Relaxed structures from a DFT study of S on N's site in TiN (Fm-3m)

They can include metastable forms and reference structures, such as a clean host or a free molecule. Learned potentials proposed many of the starting structures, and made any amorphous part.

A periodic cell (N63STi64), relaxed in PBEsol:
128
Lattice="0 8.4076 8.4076 8.4076 0 8.4076 8.4076 8.4076 0" pbc="T T T"
Ti 0.019 0.019 0.018
Ti 4.184 4.183 0.018
S 2.101 2.101 2.101
N 4.21 4.21 2.101
Ti 6.315 4.221 2.101
Ti 4.221 6.314 2.101
N 6.305 6.305 2.101
Ti 8.389 6.295 2.1
Ti 6.296 8.388 2.101
N 8.4 8.4 2.101
Ti 4.184 0.019 4.183
N 4.21 2.101 4.21
Ti 6.315 2.101 4.22
Ti 0.019 4.183 4.183
N 2.102 4.21 4.21
Ti 4.184 4.183 4.183
N 6.309 4.205 4.205
Ti 2.102 6.314 4.22
N 4.206 6.308 4.205
Ti 6.305 6.305 4.222
N 8.405 6.301 4.205
Ti 10.509 6.295 4.22
N 6.302 8.404 4.205
Ti 8.427 8.426 4.183
N 10.509 8.4 4.209
Ti 6.296 10.509 4.221
N 8.4 10.508 4.209
Ti 10.509 10.509 4.408
Ti 4.221 2.101 6.314
N 6.305 2.101 6.304
Ti 8.389 2.101 6.295
Ti 2.101 4.221 6.314
N 4.206 4.205 6.308
Ti 6.305 4.222 6.304
N 8.405 4.205 6.301
Ti 10.509 4.221 6.295
N 2.101 6.305 6.304
Ti 4.223 6.305 6.305
N 6.305 6.305 6.304
Ti 8.388 6.305 6.305
N 10.509 6.305 6.304
Ti 2.101 8.389 6.295
N 4.206 8.404 6.301
Ti 6.305 8.387 6.304
N 8.405 8.404 6.308
Ti 10.509 8.389 6.314
N 12.614 8.404 6.308
Ti 4.221 10.509 6.295
N 6.305 10.509 6.305
Ti 8.389 10.508 6.314
N 8.405 12.613 6.308
N 10.509 10.509 6.375
Ti 6.296 2.101 8.388
N 8.4 2.101 8.399
N 6.302 4.205 8.404
Ti 8.427 4.183 8.426
N 10.509 4.21 8.399
Ti 2.101 6.295 8.388
N 4.206 6.301 8.404
Ti 6.305 6.305 8.387
N 8.405 6.308 8.404
Ti 10.509 6.314 8.388
N 12.613 6.308 8.404
N 2.101 8.4 8.399
Ti 4.184 8.426 8.426
N 6.309 8.404 8.404
Ti 8.429 8.428 8.428
N 10.509 8.412 8.412
Ti 12.59 8.428 8.428
N 14.709 8.404 8.404
N 4.21 10.509 8.399
Ti 6.315 10.509 8.388
N 8.413 10.509 8.412
Ti 10.509 10.509 8.377
N 12.605 10.509 8.412
N 6.309 12.613 8.404
Ti 8.429 12.589 8.428
N 10.509 12.605 8.412
Ti 12.59 12.589 8.428
N 8.405 14.709 8.404
Ti 6.296 4.221 10.508
N 8.4 4.21 10.508
Ti 10.509 4.409 10.508
Ti 4.221 6.295 10.508
N 6.305 6.305 10.508
Ti 8.389 6.314 10.508
N 10.509 6.376 10.508
N 4.21 8.4 10.508
Ti 6.315 8.389 10.508
N 8.413 8.412 10.508
Ti 10.509 8.378 10.508
N 12.605 8.412 10.508
Ti 4.409 10.508 10.508
N 6.376 10.509 10.508
Ti 8.379 10.508 10.508
N 10.509 10.509 10.508
Ti 12.64 10.509 10.508
N 14.642 10.508 10.508
Ti 16.609 10.508 10.508
N 8.413 12.605 10.508
Ti 10.509 12.639 10.508
N 12.605 12.605 10.508
N 10.509 14.642 10.508
Ti 10.509 16.609 10.508
N 8.405 6.308 12.613
N 6.309 8.404 12.613
Ti 8.429 8.428 12.589
N 10.509 8.412 12.604
Ti 12.59 8.428 12.589
N 8.413 10.508 12.604
Ti 10.509 10.509 12.639
N 12.605 10.508 12.604
Ti 8.429 12.589 12.589
N 10.509 12.605 12.604
Ti 12.59 12.589 12.589
N 14.709 12.613 12.613
N 12.613 14.709 12.613
Ti 14.713 14.712 12.629
N 10.509 10.509 14.641
N 8.405 8.404 14.708
N 12.613 12.613 14.708
Ti 14.713 12.63 14.712
Ti 12.63 14.712 14.712
N 14.713 14.712 14.712
Ti 16.796 14.712 14.712
Ti 14.713 16.795 14.712
Ti 10.509 10.508 16.608
Ti 14.713 14.712 16.795
